Relaxed structures: Pbcm PbO(100) on R-3m MgB9N(10-11)

3 cells of PbO(100) on 2 of MgB9N(10-11), with [010] along [1-210]; the film is strained by −0.5% and −3.5% in the plane and +1.5% along its normal. The learned potential PET-MAD placed the film on the substrate, for up to three pairs of terminations. DFT then relaxed up to 6 Å on each side of the interface, with the rest of the substrate held and the rest of the film rigid, and the same atoms of each slab alone.

The interface (144 B, 16 Mg, 16 N, 48 O and 48 Pb atoms), relaxed in r2SCAN+rVV10:
272
Lattice="5.4759 0 0 0 13.6793 0 0 0 53.76" pbc="T T F"
B 0 3.509 6.729
B 2.738 10.348 6.729
B 1.938 5.949 6.832
B 3.539 5.95 6.832
B 0.801 12.79 6.832
B 4.676 12.789 6.832
B 5.473 0.468 6.878
B 2.735 7.307 6.878
N 2.739 2.497 6.978
N 0.001 9.336 6.978
Mg 2.743 0.503 7.199
Mg 0.005 7.343 7.199
B 0.905 4.779 7.402
B 4.576 4.781 7.399
B 1.838 11.621 7.399
B 3.643 11.619 7.402
B 0.001 2.02 7.511
B 1.503 3.036 7.462
B 3.973 3.034 7.466
B 2.739 8.86 7.511
B 1.235 9.874 7.466
B 4.241 9.876 7.462
B 0.001 5.128 8.926
B 2.739 11.968 8.926
B 1.454 4.06 8.987
B 4.024 4.062 8.987
B 1.286 10.902 8.987
B 4.191 10.9 8.987
B 0.882 2.346 9.053
B 4.595 2.346 9.054
B 1.857 9.186 9.054
B 3.62 9.186 9.053
Mg 2.738 6.588 9.228
Mg 0 13.428 9.228
N 2.739 4.525 9.626
N 0.001 11.364 9.626
B 0 6.608 9.718
B 2.738 13.448 9.718
B 1.866 1.265 9.886
B 3.609 1.268 9.889
B 0.001 3.638 9.923
B 0.871 8.107 9.889
B 4.604 8.105 9.886
B 2.739 10.478 9.923
B 2.738 4.572 11.127
B 0 11.412 11.127
B 1.867 0.094 11.184
B 3.609 0.094 11.184
B 0.871 6.933 11.184
B 4.604 6.933 11.184
B 2.738 1.615 11.34
B 0 8.454 11.34
N 0 3.639 11.45
N 2.738 10.479 11.45
Mg 0 1.61 11.932
Mg 2.738 8.45 11.932
B 1.853 5.843 12.026
B 3.623 5.843 12.026
B 0.885 12.683 12.026
B 4.591 12.683 12.026
B 1.283 4.141 12.092
B 4.193 4.141 12.092
B 1.455 10.981 12.092
B 4.021 10.981 12.092
B 2.738 3.097 12.153
B 0 9.937 12.153
B 2.738 6.198 13.517
B 0 13.037 13.517
B 1.853 3.452 13.644
B 3.623 3.452 13.644
B 1.283 5.154 13.578
B 4.193 5.154 13.578
B 0.885 10.291 13.644
B 4.591 10.291 13.644
B 1.455 11.994 13.578
B 4.021 11.994 13.578
Mg 2.738 0.846 13.738
Mg 0 7.685 13.738
N 0 5.656 14.22
N 2.738 12.496 14.22
B 0 0.841 14.33
B 2.738 7.68 14.33
B 0.871 2.362 14.486
B 4.604 2.362 14.486
B 2.738 4.723 14.544
B 1.867 9.202 14.486
B 3.609 9.202 14.486
B 0 11.563 14.544
B 0 5.668 15.74
B 2.738 12.508 15.74
B 0.871 1.19 15.798
B 4.604 1.19 15.798
B 1.867 8.029 15.798
B 3.609 8.029 15.798
B 0 2.711 15.954
B 2.738 9.55 15.954
N 2.738 4.735 16.064
N 0 11.575 16.064
Mg 2.738 2.706 16.546
Mg 0 9.546 16.546
B 1.853 0.1 16.64
B 3.623 0.1 16.64
B 0.885 6.939 16.64
B 4.591 6.939 16.64
B 1.455 5.237 16.706
B 4.021 5.237 16.706
B 1.283 12.077 16.706
B 4.193 12.077 16.706
B 0 4.193 16.767
B 2.738 11.033 16.767
B 2.738 0.454 18.131
B 0 7.294 18.131
B 1.455 6.25 18.192
B 4.021 6.25 18.192
B 1.283 13.09 18.192
B 4.193 13.09 18.192
B 0.885 4.548 18.258
B 4.591 4.548 18.258
B 1.853 11.387 18.258
B 3.623 11.387 18.258
Mg 0 1.942 18.352
Mg 2.738 8.781 18.352
N 2.738 6.752 18.834
N 0 13.592 18.834
B 2.738 1.937 18.944
B 0 8.776 18.944
B 1.867 3.458 19.099
B 3.609 3.458 19.099
B 0.871 10.298 19.099
B 4.604 10.298 19.099
B 0 5.819 19.157
B 2.738 12.659 19.157
B 1.877 2.282 20.426
B 3.612 2.286 20.42
B 2.735 6.767 20.367
B 0.866 9.131 20.414
B 4.608 9.129 20.416
B 0.006 13.603 20.36
B 2.738 3.807 20.568
B 0.002 10.654 20.558
N 5.471 5.855 20.668
N 2.743 12.712 20.667
Mg 0.003 3.793 21.048
Mg 2.748 10.668 21.042
B 0.898 1.196 21.285
B 4.6 1.202 21.274
B 1.272 6.339 21.31
B 4.193 6.338 21.313
B 1.843 8.045 21.26
B 3.625 8.043 21.262
B 1.456 13.175 21.32
B 4.03 13.177 21.31
B 2.733 5.292 21.38
B 0.007 12.135 21.37
B 3.995 0.52 22.815
B 0.007 1.508 22.815
B 1.211 7.388 22.81
B 4.243 7.381 22.823
B 2.731 8.389 22.786
B 1.494 0.514 22.851
B 1.8 5.634 22.904
B 3.663 5.64 22.906
B 0.909 12.475 22.902
B 4.575 12.478 22.889
Mg 0.006 9.867 23.021
Mg 2.736 3.013 23.09
N 2.754 0.998 23.426
B 0.001 3.079 23.386
B 0.822 4.435 23.435
B 4.64 4.435 23.449
N 5.466 7.867 23.441
B 2.756 9.948 23.374
B 1.899 11.285 23.443
B 3.59 11.283 23.423
B 2.719 6.89 23.558
B 5.465 0.043 23.835
O 5.37 0.048 25.239
Pb 3.196 0.022 25.933
Pb 0.624 6.839 26.049
Pb 0.672 2.324 26.214
Pb 3.432 4.509 26.194
Pb 3.438 9.118 26.192
Pb 0.651 11.342 26.198
O 3.932 6.786 26.7
O 3.988 2.085 26.793
O 0.175 9.092 26.781
O 3.994 11.505 26.802
O 0.11 4.507 26.851
O 2.861 4.513 28.361
O 1.196 6.829 28.376
O 2.889 9.122 28.385
O 1.194 11.555 28.374
O 1.18 2.104 28.46
O 2.989 13.674 28.567
Pb 3.388 6.809 28.902
Pb 3.459 11.42 28.944
Pb 3.459 2.225 28.959
Pb 0.72 4.574 28.987
Pb 0.735 9.057 28.957
Pb 0.939 13.666 29.339
Pb 0.585 2.264 32.249
Pb 3.399 4.531 32.249
Pb 0.585 6.823 32.249
Pb 3.399 9.09 32.249
Pb 0.585 11.383 32.249
Pb 3.399 13.65 32.249
O 3.881 2.253 32.86
O 0.103 4.54 32.859
O 3.881 6.813 32.86
O 0.103 9.099 32.859
O 3.881 11.372 32.86
O 0.103 13.659 32.859
O 1.142 2.252 34.421
O 2.84 4.539 34.423
O 1.142 6.812 34.421
O 2.84 9.099 34.423
O 1.142 11.372 34.421
O 2.84 13.659 34.423
Pb 3.323 2.26 35.033
Pb 0.66 4.531 35.031
Pb 3.323 6.82 35.033
Pb 0.66 9.091 35.031
Pb 3.323 11.38 35.033
Pb 0.66 13.65 35.031
Pb 0.585 2.264 38.254
Pb 3.399 4.531 38.255
Pb 0.585 6.823 38.254
Pb 3.399 9.09 38.255
Pb 0.585 11.383 38.254
Pb 3.399 13.65 38.255
O 3.881 2.253 38.866
O 0.103 4.54 38.864
O 3.881 6.813 38.866
O 0.103 9.099 38.864
O 3.881 11.372 38.866
O 0.103 13.659 38.864
O 1.142 2.252 40.426
O 2.84 4.539 40.428
O 1.142 6.812 40.426
O 2.84 9.099 40.428
O 1.142 11.372 40.426
O 2.84 13.659 40.428
Pb 3.323 2.26 41.039
Pb 0.66 4.531 41.037
Pb 3.323 6.82 41.039
Pb 0.66 9.091 41.037
Pb 3.323 11.38 41.039
Pb 0.66 13.65 41.037
Pb 0.612 2.259 44.283
Pb 3.418 4.541 44.283
Pb 0.612 6.819 44.283
Pb 3.418 9.101 44.283
Pb 0.612 11.379 44.283
Pb 3.418 13.66 44.283
O 3.909 2.262 44.891
O 0.123 4.541 44.887
O 3.909 6.822 44.891
O 0.123 9.1 44.887
O 3.909 11.382 44.891
O 0.123 13.66 44.887
O 1.165 2.262 46.448
O 2.868 4.542 46.45
O 1.165 6.821 46.448
O 2.868 9.101 46.45
O 1.165 11.381 46.448
O 2.868 13.661 46.45
Pb 3.351 2.259 47.055
Pb 0.681 4.539 47.052
Pb 3.351 6.818 47.055
Pb 0.681 9.098 47.052
Pb 3.351 11.378 47.055
Pb 0.681 13.658 47.052

The strained slab of Pbcm PbO(100) alone (48 O and 48 Pb atoms), relaxed in r2SCAN+rVV10:
96
Lattice="5.4759 0 0 0 13.6793 0 0 0 34.56" pbc="T T F"
Pb 0.627 2.271 6.872
Pb 3.446 4.551 6.871
Pb 0.627 6.831 6.871
Pb 3.446 9.111 6.87
Pb 0.627 11.391 6.871
Pb 3.445 13.671 6.871
O 3.922 2.271 7.488
O 0.151 4.551 7.486
O 3.922 6.831 7.488
O 0.151 9.111 7.485
O 3.922 11.391 7.488
O 0.15 13.67 7.486
O 1.185 2.271 9.026
O 2.886 4.551 9.024
O 1.186 6.831 9.025
O 2.886 9.111 9.024
O 1.185 11.391 9.025
O 2.886 13.671 9.024
Pb 3.364 2.271 9.642
Pb 0.705 4.551 9.643
Pb 3.364 6.831 9.642
Pb 0.705 9.111 9.642
Pb 3.364 11.391 9.642
Pb 0.704 13.671 9.642
Pb 0.524 2.274 12.884
Pb 3.338 4.541 12.884
Pb 0.524 6.834 12.884
Pb 3.338 9.101 12.884
Pb 0.524 11.394 12.884
Pb 3.338 13.661 12.884
O 3.821 2.263 13.495
O 0.042 4.55 13.494
O 3.821 6.823 13.495
O 0.042 9.11 13.494
O 3.821 11.383 13.495
O 0.042 13.669 13.494
O 1.081 2.263 15.056
O 2.779 4.55 15.058
O 1.081 6.823 15.056
O 2.779 9.11 15.058
O 1.081 11.382 15.056
O 2.779 13.669 15.058
Pb 3.262 2.271 15.668
Pb 0.599 4.541 15.666
Pb 3.262 6.83 15.668
Pb 0.599 9.101 15.666
Pb 3.262 11.39 15.668
Pb 0.599 13.661 15.666
Pb 0.524 2.274 18.889
Pb 3.338 4.541 18.89
Pb 0.524 6.834 18.889
Pb 3.338 9.101 18.89
Pb 0.524 11.394 18.889
Pb 3.338 13.661 18.89
O 3.821 2.263 19.501
O 0.042 4.55 19.499
O 3.821 6.823 19.501
O 0.042 9.11 19.499
O 3.821 11.383 19.501
O 0.042 13.669 19.499
O 1.081 2.263 21.061
O 2.779 4.55 21.064
O 1.081 6.823 21.061
O 2.779 9.11 21.064
O 1.081 11.382 21.061
O 2.779 13.669 21.064
Pb 3.262 2.271 21.674
Pb 0.599 4.541 21.672
Pb 3.262 6.83 21.674
Pb 0.599 9.101 21.672
Pb 3.262 11.39 21.674
Pb 0.599 13.661 21.672
Pb 0.551 2.27 24.918
Pb 3.358 4.551 24.918
Pb 0.551 6.829 24.918
Pb 3.358 9.111 24.918
Pb 0.551 11.389 24.918
Pb 3.358 13.671 24.918
O 3.848 2.273 25.525
O 0.062 4.551 25.522
O 3.848 6.833 25.525
O 0.062 9.111 25.522
O 3.848 11.392 25.525
O 0.062 13.671 25.522
O 1.104 2.272 27.083
O 2.808 4.552 27.085
O 1.104 6.832 27.083
O 2.808 9.112 27.085
O 1.104 11.392 27.083
O 2.808 13.672 27.085
Pb 3.29 2.269 27.69
Pb 0.621 4.549 27.687
Pb 3.29 6.829 27.69
Pb 0.621 9.109 27.687
Pb 3.29 11.389 27.69
Pb 0.621 13.669 27.687

The interface (144 B, 16 Mg, 16 N, 48 O and 48 Pb atoms), relaxed in r2SCAN+rVV10:
272
Lattice="5.4759 0 0 0 13.6793 0 0 0 53.76" pbc="T T F"
B 2.741 3.965 6.709
B 0.004 10.804 6.709
B 1.91 1.236 6.81
B 3.565 1.236 6.809
B 1.347 2.937 6.764
B 4.13 2.938 6.763
B 0.827 8.076 6.809
B 4.648 8.076 6.81
B 1.391 9.778 6.763
B 4.085 9.777 6.764
Mg 5.465 5.531 6.957
Mg 2.728 12.371 6.957
N 0.002 3.392 7.25
N 2.74 10.232 7.25
B 2.738 5.515 7.317
B 0 12.354 7.317
B 0.849 0.159 7.484
B 4.624 0.156 7.483
B 1.886 6.996 7.483
B 3.587 6.999 7.484
B 2.738 2.495 7.702
B 0 9.335 7.702
B 0.001 3.464 8.79
B 1.875 5.846 8.83
B 3.603 5.848 8.831
B 2.739 10.303 8.79
B 0.865 12.687 8.831
B 4.613 12.686 8.83
B 0 0.511 8.984
B 2.738 7.351 8.984
N 2.739 2.559 9.2
N 0.001 9.398 9.2
Mg 2.738 0.518 9.533
Mg 0 7.358 9.533
B 0.885 4.764 9.672
B 4.592 4.764 9.671
B 1.854 11.603 9.671
B 3.623 11.603 9.672
B 0.001 1.99 9.812
B 1.454 3.056 9.781
B 4.023 3.057 9.781
B 2.739 8.829 9.812
B 1.285 9.897 9.781
B 4.192 9.896 9.781
B 1.455 4.058 11.232
B 4.021 4.058 11.232
B 0 5.102 11.171
B 1.283 10.898 11.232
B 4.193 10.898 11.232
B 2.738 11.941 11.171
B 0.885 2.356 11.298
B 4.591 2.356 11.298
B 1.853 9.195 11.298
B 3.623 9.195 11.298
Mg 2.738 6.589 11.392
Mg 0 13.429 11.392
N 2.738 4.56 11.874
N 0 11.4 11.874
B 0 6.584 11.983
B 2.738 13.424 11.983
B 1.867 1.266 12.139
B 3.609 1.266 12.139
B 0.871 8.106 12.139
B 4.604 8.106 12.139
B 0 3.627 12.197
B 2.738 10.467 12.197
B 2.738 4.572 13.394
B 0 11.412 13.394
B 1.867 0.094 13.452
B 3.609 0.094 13.452
B 0.871 6.933 13.452
B 4.604 6.933 13.452
B 2.738 1.615 13.608
B 0 8.454 13.608
N 0 3.639 13.717
N 2.738 10.479 13.717
Mg 0 1.61 14.199
Mg 2.738 8.45 14.199
B 1.853 5.843 14.293
B 3.623 5.843 14.293
B 0.885 12.683 14.293
B 4.591 12.683 14.293
B 2.738 3.097 14.42
B 1.283 4.141 14.36
B 4.193 4.141 14.36
B 0 9.937 14.42
B 1.455 10.981 14.36
B 4.021 10.981 14.36
B 1.283 5.154 15.845
B 4.193 5.154 15.845
B 2.738 6.198 15.785
B 1.455 11.994 15.845
B 4.021 11.994 15.845
B 0 13.037 15.785
B 1.853 3.452 15.912
B 3.623 3.452 15.912
B 0.885 10.291 15.912
B 4.591 10.291 15.912
Mg 2.738 0.846 16.006
Mg 0 7.685 16.006
N 0 5.656 16.488
N 2.738 12.496 16.488
B 0 0.841 16.597
B 2.738 7.68 16.597
B 0.871 2.362 16.753
B 4.604 2.362 16.753
B 2.738 4.723 16.811
B 1.867 9.202 16.753
B 3.609 9.202 16.753
B 0 11.563 16.811
B 0 5.668 18.008
B 2.738 12.508 18.008
B 0.871 1.19 18.066
B 4.604 1.19 18.066
B 1.867 8.029 18.066
B 3.609 8.029 18.066
B 0 2.711 18.221
B 2.738 9.55 18.221
N 2.738 4.735 18.331
N 0 11.575 18.331
Mg 2.738 2.706 18.813
Mg 0 9.546 18.813
B 1.853 0.1 18.907
B 3.623 0.1 18.907
B 0.885 6.939 18.907
B 4.591 6.939 18.907
B 0 4.193 19.034
B 1.455 5.237 18.973
B 4.021 5.237 18.973
B 2.738 11.033 19.034
B 1.283 12.077 18.973
B 4.193 12.077 18.973
B 2.733 0.452 20.411
B 1.455 6.255 20.448
B 4.029 6.256 20.447
B 0.005 7.297 20.412
B 1.289 13.085 20.442
B 4.184 13.085 20.442
B 0.887 4.542 20.528
B 4.58 4.544 20.528
B 1.849 11.381 20.526
B 3.631 11.378 20.532
Mg 5.459 1.994 20.701
Mg 2.74 8.852 20.732
N 2.743 6.768 21.067
N 5.473 13.572 21.06
B 2.718 1.925 21.242
B 0.017 8.767 21.259
B 1.851 3.458 21.389
B 3.595 3.457 21.38
B 0.007 5.797 21.434
B 0.886 10.307 21.394
B 4.616 10.295 21.393
B 2.737 12.636 21.432
B 0.002 13.611 22.537
B 2.766 6.73 22.559
B 1.868 2.301 22.75
B 3.589 2.286 22.709
B 4.646 9.133 22.745
B 0.916 9.164 22.744
B 2.73 3.8 22.862
B 0.028 10.637 22.875
N 0.029 5.858 22.964
N 2.73 12.688 22.965
B 4.595 1.178 23.447
B 1.407 13.182 23.446
B 0.834 1.179 23.462
Mg 5.37 3.782 23.549
B 2.771 5.325 23.525
B 1.34 6.355 23.499
B 4.19 6.351 23.519
B 1.862 7.989 23.481
B 3.683 7.974 23.466
B 5.457 12.174 23.51
B 4.049 13.234 23.497
Mg 3.048 10.74 23.723
O 5.132 3.856 25.508
O 3.174 10.668 25.754
Pb 3.012 8.22 25.882
Pb 2.998 13.377 25.902
Pb 2.917 3.954 26.043
Pb 0.179 10.852 25.963
Pb 0.283 1.645 26.136
Pb 0.214 6.182 26.055
O 5.039 8.566 26.695
O 3.615 1.739 26.785
O 3.505 6.106 26.777
O 5.033 12.944 26.828
O 2.327 8.444 27.981
O 2.353 13.068 28.121
O 0.752 5.967 28.275
O 0.767 10.764 28.325
Pb 2.97 10.795 28.296
O 0.793 1.849 28.4
O 2.697 3.928 28.609
Pb 0.251 8.538 28.79
Pb 3.027 1.617 28.931
Pb 2.963 6.241 28.898
Pb 0.284 13.005 28.906
Pb 0.565 3.929 29.305
Pb 0.29 1.663 32.181
Pb 3.104 3.93 32.181
Pb 0.29 6.223 32.181
Pb 3.104 8.49 32.181
Pb 0.29 10.782 32.181
Pb 3.104 13.049 32.181
O 3.587 1.652 32.792
O 5.284 3.939 32.791
O 3.587 6.212 32.792
O 5.284 8.499 32.791
O 3.587 10.772 32.792
O 5.284 13.058 32.791
O 0.848 1.652 34.353
O 2.546 3.939 34.355
O 0.848 6.212 34.353
O 2.546 8.499 34.355
O 0.848 10.771 34.353
O 2.546 13.058 34.355
Pb 3.029 1.659 34.965
Pb 0.365 3.93 34.963
Pb 3.029 6.219 34.965
Pb 0.365 8.49 34.963
Pb 3.029 10.779 34.965
Pb 0.365 13.05 34.963
Pb 0.29 1.663 38.186
Pb 3.104 3.93 38.187
Pb 0.29 6.223 38.186
Pb 3.104 8.49 38.187
Pb 0.29 10.782 38.186
Pb 3.104 13.049 38.187
O 3.587 1.652 38.798
O 5.284 3.939 38.796
O 3.587 6.212 38.798
O 5.284 8.499 38.796
O 3.587 10.772 38.798
O 5.284 13.058 38.796
O 0.848 1.652 40.358
O 2.546 3.939 40.361
O 0.848 6.212 40.358
O 2.546 8.499 40.361
O 0.848 10.771 40.358
O 2.546 13.058 40.361
Pb 3.029 1.659 40.971
Pb 0.365 3.93 40.969
Pb 3.029 6.219 40.971
Pb 0.365 8.49 40.969
Pb 3.029 10.779 40.971
Pb 0.365 13.05 40.969
Pb 0.318 1.658 44.215
Pb 3.124 3.94 44.215
Pb 0.318 6.218 44.215
Pb 3.124 8.5 44.215
Pb 0.318 10.778 44.215
Pb 3.124 13.06 44.215
O 3.614 1.662 44.823
O 5.304 3.94 44.819
O 3.614 6.221 44.823
O 5.304 8.5 44.819
O 3.614 10.781 44.823
O 5.304 13.059 44.819
O 0.87 1.661 46.38
O 2.574 3.941 46.382
O 0.87 6.221 46.38
O 2.574 8.501 46.382
O 0.87 10.78 46.38
O 2.574 13.061 46.382
Pb 3.057 1.658 46.987
Pb 0.387 3.938 46.984
Pb 3.057 6.218 46.987
Pb 0.387 8.498 46.984
Pb 3.057 10.777 46.987
Pb 0.387 13.057 46.984
